Relaxed structures from a DFT study of these cases:
- TaCl5 adsorbed on bare Mo(110)
- the reaction TaCl5 → TaCl2* + Cl* + Cl* + Cl* (in which further bonds part too) on bare Mo(110)

They can include metastable forms and reference structures, such as a clean host or a free molecule. Learned potentials proposed many of the starting structures, and made any amorphous part.

A slab (Cl5Mo64Ta), relaxed in r2SCAN+rVV10 with the first 32 atoms held:
70
Lattice="10.8912 0 0 -3.6304 10.2683 0 0 0 25" pbc="T T F"
Mo 0.908 1.284 6
Mo 3.63 1.284 6
Mo 6.353 1.284 6
Mo 9.076 1.284 6
Mo 0 3.851 6
Mo 2.723 3.851 6
Mo 5.446 3.851 6
Mo 8.168 3.851 6
Mo -0.908 6.418 6
Mo 1.815 6.418 6
Mo 4.538 6.418 6
Mo 7.261 6.418 6
Mo -1.815 8.985 6
Mo 0.908 8.985 6
Mo 3.63 8.985 6
Mo 6.353 8.985 6
Mo 0 0 8.223
Mo 2.723 0 8.223
Mo 5.446 0 8.223
Mo 8.168 0 8.223
Mo -0.908 2.567 8.223
Mo 1.815 2.567 8.223
Mo 4.538 2.567 8.223
Mo 7.261 2.567 8.223
Mo -1.815 5.134 8.223
Mo 0.908 5.134 8.223
Mo 3.63 5.134 8.223
Mo 6.353 5.134 8.223
Mo -2.723 7.701 8.223
Mo 0 7.701 8.223
Mo 2.723 7.701 8.223
Mo 5.446 7.701 8.223
Mo -0.022 3.827 10.439
Mo -0.912 6.398 10.448
Mo 1.827 6.41 10.4
Mo -1.811 8.982 10.447
Mo 0.925 8.995 10.448
Mo 3.645 9.013 10.44
Mo 6.368 8.972 10.45
Mo 0.926 1.274 10.45
Mo 3.641 1.281 10.468
Mo 6.346 1.298 10.463
Mo 9.08 1.281 10.477
Mo 2.713 3.861 10.461
Mo 5.421 3.868 10.476
Mo 8.152 3.854 10.462
Mo 4.524 6.423 10.463
Mo 7.266 6.408 10.468
Mo 8.195 0 12.544
Mo -0.897 2.543 12.545
Mo 2.701 0 12.598
Mo 5.427 0.022 12.627
Mo 1.851 2.521 12.58
Mo 4.541 2.572 12.593
Mo 7.236 2.584 12.586
Mo 0.893 5.101 12.613
Mo 6.351 5.13 12.593
Mo 9.049 5.145 12.627
Mo -2.73 7.721 12.598
Mo 0.03 7.681 12.575
Mo 2.749 7.728 12.616
Mo 5.502 7.683 12.58
Mo -3.609 10.253 12.59
Mo 3.52 5.213 12.797
Cl -0.244 4.778 14.826
Ta 1.557 6.593 14.836
Cl 2.673 8.882 14.839
Cl -0.522 8.069 14.94
Cl 3.539 5.203 15.269
Cl 1.427 6.67 17.215

A slab (Cl5Mo64Ta), relaxed in r2SCAN+rVV10 with the first 32 atoms held:
70
Lattice="10.8912 0 0 -3.6304 10.2683 0 0 0 25" pbc="T T F"
Mo 0.908 1.284 6
Mo 3.63 1.284 6
Mo 6.353 1.284 6
Mo 9.076 1.284 6
Mo 0 3.851 6
Mo 2.723 3.851 6
Mo 5.446 3.851 6
Mo 8.168 3.851 6
Mo -0.908 6.418 6
Mo 1.815 6.418 6
Mo 4.538 6.418 6
Mo 7.261 6.418 6
Mo -1.815 8.985 6
Mo 0.908 8.985 6
Mo 3.63 8.985 6
Mo 6.353 8.985 6
Mo 0 0 8.223
Mo 2.723 0 8.223
Mo 5.446 0 8.223
Mo 8.168 0 8.223
Mo -0.908 2.567 8.223
Mo 1.815 2.567 8.223
Mo 4.538 2.567 8.223
Mo 7.261 2.567 8.223
Mo -1.815 5.134 8.223
Mo 0.908 5.134 8.223
Mo 3.63 5.134 8.223
Mo 6.353 5.134 8.223
Mo -2.723 7.701 8.223
Mo 0 7.701 8.223
Mo 2.723 7.701 8.223
Mo 5.446 7.701 8.223
Mo -0.007 3.825 10.44
Mo 5.422 3.852 10.448
Mo 1.798 6.381 10.427
Mo 4.531 6.405 10.442
Mo -1.818 9 10.428
Mo 0.894 8.99 10.45
Mo 3.655 9.009 10.443
Mo 6.372 9.007 10.433
Mo 0.917 1.297 10.458
Mo 3.639 1.277 10.458
Mo 6.363 1.279 10.474
Mo 9.083 1.287 10.453
Mo 2.722 3.85 10.462
Mo 8.162 3.854 10.471
Mo -0.916 6.421 10.473
Mo 7.262 6.414 10.472
Mo 2.649 7.617 12.489
Mo 5.423 0.051 12.64
Mo 9.973 2.541 12.589
Mo 1.82 2.592 12.581
Mo 4.555 2.558 12.586
Mo 7.268 2.57 12.555
Mo -1.733 5.076 12.603
Mo 0.914 5.127 12.596
Mo 6.351 5.169 12.65
Mo 5.422 7.744 12.612
Mo -0.067 7.787 12.603
Mo 7.253 10.231 12.573
Mo -0.898 10.265 12.591
Mo 3.754 5.106 12.729
Mo 8.147 7.707 12.656
Mo 4.527 10.21 12.691
Cl 7.918 5.971 14.536
Cl 1.254 6.959 14.576
Ta 3.99 7.604 14.784
Cl 3.127 9.974 14.907
Cl 3.893 5.247 15.284
Cl 5.695 8.158 16.24

A slab (Cl5Mo64Ta), relaxed in r2SCAN+rVV10 with the first 32 atoms held:
70
Lattice="10.8912 0 0 -3.6304 10.2683 0 0 0 25" pbc="T T F"
Mo 0.908 1.284 6
Mo 3.63 1.284 6
Mo 6.353 1.284 6
Mo 9.076 1.284 6
Mo 0 3.851 6
Mo 2.723 3.851 6
Mo 5.446 3.851 6
Mo 8.168 3.851 6
Mo -0.908 6.418 6
Mo 1.815 6.418 6
Mo 4.538 6.418 6
Mo 7.261 6.418 6
Mo -1.815 8.985 6
Mo 0.908 8.985 6
Mo 3.63 8.985 6
Mo 6.353 8.985 6
Mo 0 0 8.223
Mo 2.723 0 8.223
Mo 5.446 0 8.223
Mo 8.168 0 8.223
Mo -0.908 2.567 8.223
Mo 1.815 2.567 8.223
Mo 4.538 2.567 8.223
Mo 7.261 2.567 8.223
Mo -1.815 5.134 8.223
Mo 0.908 5.134 8.223
Mo 3.63 5.134 8.223
Mo 6.353 5.134 8.223
Mo -2.723 7.701 8.223
Mo 0 7.701 8.223
Mo 2.723 7.701 8.223
Mo 5.446 7.701 8.223
Mo 6.369 1.298 10.442
Mo 2.698 3.83 10.432
Mo -0.916 6.398 10.442
Mo 4.553 6.407 10.409
Mo 6.366 9.015 10.432
Mo 0.913 1.28 10.475
Mo 3.648 1.275 10.456
Mo 9.068 1.297 10.461
Mo -0.015 3.854 10.461
Mo 5.438 3.861 10.459
Mo 8.145 3.867 10.469
Mo 1.799 6.41 10.465
Mo 7.248 6.421 10.46
Mo -1.802 8.97 10.457
Mo 0.911 8.982 10.455
Mo 3.632 9.003 10.465
Mo 2.677 0.033 12.596
Mo 5.429 0.003 12.628
Mo 8.139 0.02 12.636
Mo 4.57 2.51 12.577
Mo 1.824 2.552 12.552
Mo 7.252 2.561 12.584
Mo 9.956 2.586 12.578
Mo -1.813 5.145 12.583
Mo 3.615 5.088 12.601
Mo 0.879 5.154 12.636
Mo 2.798 7.647 12.597
Mo -2.659 7.691 12.576
Mo -0.009 7.716 12.628
Mo 5.484 7.731 12.602
Mo -3.613 10.267 12.551
Mo 6.286 5.181 12.772
Cl 1.438 8.61 14.502
Cl 2.443 4.823 14.828
Ta 4.304 6.586 14.788
Cl 5.336 8.919 14.833
Cl 6.221 5.231 15.29
Cl 3.519 7.141 16.937

A slab (Cl5Mo64Ta), relaxed in r2SCAN+rVV10 with the first 32 atoms held:
70
Lattice="10.8912 0 0 -3.6304 10.2683 0 0 0 25" pbc="T T F"
Mo 0.908 1.284 6
Mo 3.63 1.284 6
Mo 6.353 1.284 6
Mo 9.076 1.284 6
Mo 0 3.851 6
Mo 2.723 3.851 6
Mo 5.446 3.851 6
Mo 8.168 3.851 6
Mo -0.908 6.418 6
Mo 1.815 6.418 6
Mo 4.538 6.418 6
Mo 7.261 6.418 6
Mo -1.815 8.985 6
Mo 0.908 8.985 6
Mo 3.63 8.985 6
Mo 6.353 8.985 6
Mo 0 0 8.223
Mo 2.723 0 8.223
Mo 5.446 0 8.223
Mo 8.168 0 8.223
Mo -0.908 2.567 8.223
Mo 1.815 2.567 8.223
Mo 4.538 2.567 8.223
Mo 7.261 2.567 8.223
Mo -1.815 5.134 8.223
Mo 0.908 5.134 8.223
Mo 3.63 5.134 8.223
Mo 6.353 5.134 8.223
Mo -2.723 7.701 8.223
Mo 0 7.701 8.223
Mo 2.723 7.701 8.223
Mo 5.446 7.701 8.223
Mo 0.912 1.305 10.427
Mo 6.355 1.301 10.446
Mo 8.146 3.837 10.433
Mo 5.43 3.851 10.447
Mo -0.903 6.407 10.434
Mo 4.531 6.398 10.43
Mo 0.928 9.005 10.443
Mo 3.632 1.286 10.458
Mo 9.09 1.277 10.456
Mo -0.014 3.856 10.456
Mo 2.709 3.864 10.459
Mo 1.803 6.428 10.477
Mo 7.244 6.413 10.464
Mo -1.816 8.99 10.473
Mo 3.629 8.982 10.471
Mo 6.358 8.979 10.454
Mo 7.248 2.539 12.539
Mo 5.403 0.002 12.617
Mo 10.877 0.006 12.634
Mo 2.662 0.063 12.572
Mo 8.124 0.055 12.569
Mo -0.889 2.52 12.581
Mo 1.805 2.565 12.574
Mo 4.522 2.555 12.582
Mo 3.638 5.131 12.581
Mo 9.043 5.059 12.602
Mo 6.324 5.17 12.63
Mo -2.596 7.69 12.643
Mo 2.826 7.659 12.61
Mo 5.444 7.721 12.614
Mo 0.879 5.132 12.723
Mo -0.027 7.712 12.695
Cl 1.559 8.627 14.522
Cl 6.843 8.626 14.509
Ta -0.99 6.339 14.796
Cl 7.766 5.106 14.893
Cl 1.019 5.17 15.274
Cl -1.366 7.749 16.594

A slab (Cl5Mo64Ta), relaxed in r2SCAN+rVV10 with the first 32 atoms held:
70
Lattice="10.8912 0 0 -3.6304 10.2683 0 0 0 25" pbc="T T F"
Mo 0.908 1.284 6
Mo 3.63 1.284 6
Mo 6.353 1.284 6
Mo 9.076 1.284 6
Mo 0 3.851 6
Mo 2.723 3.851 6
Mo 5.446 3.851 6
Mo 8.168 3.851 6
Mo -0.908 6.418 6
Mo 1.815 6.418 6
Mo 4.538 6.418 6
Mo 7.261 6.418 6
Mo -1.815 8.985 6
Mo 0.908 8.985 6
Mo 3.63 8.985 6
Mo 6.353 8.985 6
Mo 0 0 8.223
Mo 2.723 0 8.223
Mo 5.446 0 8.223
Mo 8.168 0 8.223
Mo -0.908 2.567 8.223
Mo 1.815 2.567 8.223
Mo 4.538 2.567 8.223
Mo 7.261 2.567 8.223
Mo -1.815 5.134 8.223
Mo 0.908 5.134 8.223
Mo 3.63 5.134 8.223
Mo 6.353 5.134 8.223
Mo -2.723 7.701 8.223
Mo 0 7.701 8.223
Mo 2.723 7.701 8.223
Mo 5.446 7.701 8.223
Mo 0.906 1.282 10.444
Mo 3.619 1.27 10.438
Mo 9.078 1.286 10.448
Mo 2.736 3.825 10.447
Mo 5.432 3.876 10.447
Mo -0.91 6.415 10.447
Mo 4.55 6.431 10.438
Mo 7.263 6.42 10.445
Mo 6.356 1.278 10.459
Mo 0.019 3.841 10.474
Mo 8.149 3.859 10.473
Mo 1.812 6.423 10.46
Mo -1.817 8.979 10.465
Mo 0.922 8.974 10.458
Mo 3.616 8.995 10.459
Mo 6.356 8.991 10.463
Mo 5.479 7.72 12.542
Mo -0.941 10.25 12.544
Mo -0.007 0.025 12.583
Mo 8.175 0.006 12.588
Mo 4.502 2.489 12.587
Mo -0.896 2.552 12.574
Mo 7.305 2.552 12.56
Mo 9.064 5.15 12.574
Mo 0.863 5.151 12.56
Mo 3.666 5.213 12.588
Mo -0.003 7.695 12.588
Mo 8.175 7.677 12.584
Mo 1.853 2.582 12.726
Mo 6.315 5.12 12.725
Mo 2.669 7.73 12.66
Mo 1.868 10.24 12.659
Cl 4.982 1.488 14.892
Ta 4.086 3.851 14.861
Cl 3.191 6.212 14.894
Cl 1.78 2.972 15.15
Cl 6.394 4.727 15.149
Cl 4.087 3.854 17.256

A slab (Cl5Mo64Ta), relaxed in r2SCAN+rVV10 with the first 32 atoms held:
70
Lattice="10.8912 0 0 -3.6304 10.2683 0 0 0 25" pbc="T T F"
Mo 0.908 1.284 6
Mo 3.63 1.284 6
Mo 6.353 1.284 6
Mo 9.076 1.284 6
Mo 0 3.851 6
Mo 2.723 3.851 6
Mo 5.446 3.851 6
Mo 8.168 3.851 6
Mo -0.908 6.418 6
Mo 1.815 6.418 6
Mo 4.538 6.418 6
Mo 7.261 6.418 6
Mo -1.815 8.985 6
Mo 0.908 8.985 6
Mo 3.63 8.985 6
Mo 6.353 8.985 6
Mo 0 0 8.223
Mo 2.723 0 8.223
Mo 5.446 0 8.223
Mo 8.168 0 8.223
Mo -0.908 2.567 8.223
Mo 1.815 2.567 8.223
Mo 4.538 2.567 8.223
Mo 7.261 2.567 8.223
Mo -1.815 5.134 8.223
Mo 0.908 5.134 8.223
Mo 3.63 5.134 8.223
Mo 6.353 5.134 8.223
Mo -2.723 7.701 8.223
Mo 0 7.701 8.223
Mo 2.723 7.701 8.223
Mo 5.446 7.701 8.223
Mo 6.359 1.316 10.439
Mo 9.079 1.28 10.436
Mo 2.735 3.845 10.45
Mo 8.155 3.848 10.45
Mo 5.438 3.858 10.448
Mo 7.258 6.398 10.437
Mo 0.922 8.989 10.433
Mo 3.624 8.997 10.444
Mo 0.914 1.277 10.456
Mo 3.646 1.289 10.452
Mo -0.008 3.857 10.462
Mo -0.929 6.402 10.452
Mo 1.804 6.418 10.469
Mo 4.529 6.421 10.454
Mo -1.805 8.98 10.493
Mo 6.364 8.978 10.464
Mo 7.3 2.591 12.531
Mo 5.514 0.052 12.593
Mo 10.798 0.073 12.627
Mo -0.892 2.542 12.574
Mo 1.799 2.548 12.559
Mo 4.465 2.572 12.645
Mo 0.969 5.06 12.607
Mo 3.651 5.109 12.586
Mo 6.368 5.143 12.578
Mo -1.839 5.211 12.614
Mo 5.446 7.694 12.553
Mo 8.133 7.721 12.635
Mo 4.56 10.253 12.589
Mo 0.07 7.705 12.725
Mo 2.712 7.698 12.705
Mo -0.896 10.147 12.659
Cl -0.368 5.906 14.53
Cl -2.552 9.425 14.553
Ta 1.229 9.044 14.793
Cl 4.906 1.244 14.876
Cl 2.94 7.458 15.238
Cl -0.019 8.843 16.746

A slab (Cl5Mo64Ta), relaxed in r2SCAN+rVV10 with the first 32 atoms held:
70
Lattice="10.8912 0 0 -3.6304 10.2683 0 0 0 25" pbc="T T F"
Mo 0.908 1.284 6
Mo 3.63 1.284 6
Mo 6.353 1.284 6
Mo 9.076 1.284 6
Mo 0 3.851 6
Mo 2.723 3.851 6
Mo 5.446 3.851 6
Mo 8.168 3.851 6
Mo -0.908 6.418 6
Mo 1.815 6.418 6
Mo 4.538 6.418 6
Mo 7.261 6.418 6
Mo -1.815 8.985 6
Mo 0.908 8.985 6
Mo 3.63 8.985 6
Mo 6.353 8.985 6
Mo 0 0 8.223
Mo 2.723 0 8.223
Mo 5.446 0 8.223
Mo 8.168 0 8.223
Mo -0.908 2.567 8.223
Mo 1.815 2.567 8.223
Mo 4.538 2.567 8.223
Mo 7.261 2.567 8.223
Mo -1.815 5.134 8.223
Mo 0.908 5.134 8.223
Mo 3.63 5.134 8.223
Mo 6.353 5.134 8.223
Mo -2.723 7.701 8.223
Mo 0 7.701 8.223
Mo 2.723 7.701 8.223
Mo 5.446 7.701 8.223
Mo 0.938 1.286 10.445
Mo 6.389 1.311 10.434
Mo 9.089 1.291 10.434
Mo 0.002 3.859 10.445
Mo 1.808 6.419 10.438
Mo 7.275 6.412 10.438
Mo 0.881 8.95 10.404
Mo -1.812 8.973 10.43
Mo 3.621 1.293 10.463
Mo 2.744 3.848 10.491
Mo 5.464 3.847 10.496
Mo 8.159 3.857 10.459
Mo -0.921 6.403 10.453
Mo 4.53 6.411 10.472
Mo 3.62 8.97 10.462
Mo 6.363 8.982 10.456
Mo 5.386 0.008 12.493
Mo -0.908 2.567 12.546
Mo 1.734 2.629 12.604
Mo 0.923 5.129 12.585
Mo 6.385 5.094 12.631
Mo 9.045 5.124 12.588
Mo 3.539 5.223 12.602
Mo -2.667 7.652 12.584
Mo 0.002 7.731 12.551
Mo 5.535 7.685 12.567
Mo -3.551 10.24 12.582
Mo 4.581 10.262 12.644
Mo 4.554 2.5 12.746
Mo 7.308 2.478 12.738
Mo 2.732 7.736 12.723
Mo -0.915 10.265 12.663
Cl 4.848 4.447 14.529
Ta 6.622 0.075 14.645
Cl 2.842 1.671 14.583
Cl 5.987 9.322 14.557
Cl 2.779 8.059 15.322
Cl 7.195 2.283 15.358

A slab (Cl5Mo64Ta), relaxed in r2SCAN+rVV10 with the first 32 atoms held:
70
Lattice="10.8912 0 0 -3.6304 10.2683 0 0 0 25" pbc="T T F"
Mo 0.908 1.284 6
Mo 3.63 1.284 6
Mo 6.353 1.284 6
Mo 9.076 1.284 6
Mo 0 3.851 6
Mo 2.723 3.851 6
Mo 5.446 3.851 6
Mo 8.168 3.851 6
Mo -0.908 6.418 6
Mo 1.815 6.418 6
Mo 4.538 6.418 6
Mo 7.261 6.418 6
Mo -1.815 8.985 6
Mo 0.908 8.985 6
Mo 3.63 8.985 6
Mo 6.353 8.985 6
Mo 0 0 8.223
Mo 2.723 0 8.223
Mo 5.446 0 8.223
Mo 8.168 0 8.223
Mo -0.908 2.567 8.223
Mo 1.815 2.567 8.223
Mo 4.538 2.567 8.223
Mo 7.261 2.567 8.223
Mo -1.815 5.134 8.223
Mo 0.908 5.134 8.223
Mo 3.63 5.134 8.223
Mo 6.353 5.134 8.223
Mo -2.723 7.701 8.223
Mo 0 7.701 8.223
Mo 2.723 7.701 8.223
Mo 5.446 7.701 8.223
Mo 0.9 1.287 10.448
Mo 3.623 1.265 10.435
Mo 0.009 3.847 10.449
Mo 5.461 3.853 10.448
Mo 8.177 3.867 10.436
Mo 7.26 6.418 10.449
Mo 0.911 8.984 10.448
Mo 6.343 1.279 10.452
Mo 9.085 1.274 10.456
Mo 2.712 3.861 10.453
Mo -0.901 6.424 10.461
Mo 1.822 6.419 10.455
Mo 4.555 6.407 10.482
Mo -1.821 8.978 10.461
Mo 3.614 8.991 10.476
Mo 6.344 8.984 10.457
Mo 4.499 2.533 12.55
Mo -0.843 2.547 12.616
Mo 1.757 2.589 12.616
Mo 7.294 2.61 12.568
Mo 3.579 5.149 12.6
Mo -1.803 5.159 12.551
Mo 0.883 5.158 12.589
Mo 0.015 7.691 12.58
Mo 2.71 7.703 12.59
Mo 5.456 7.707 12.589
Mo 8.154 7.707 12.583
Mo -3.598 10.243 12.588
Mo -0.924 10.243 12.551
Mo 4.594 10.258 12.614
Mo 5.427 0.013 12.719
Mo 6.383 5.108 12.728
Cl 8.344 1.791 14.724
Ta 5.896 2.597 14.846
Cl 3.445 3.236 14.769
Cl 5.289 0.214 15.158
Cl 6.383 4.993 15.183
Cl 6.004 2.55 17.238
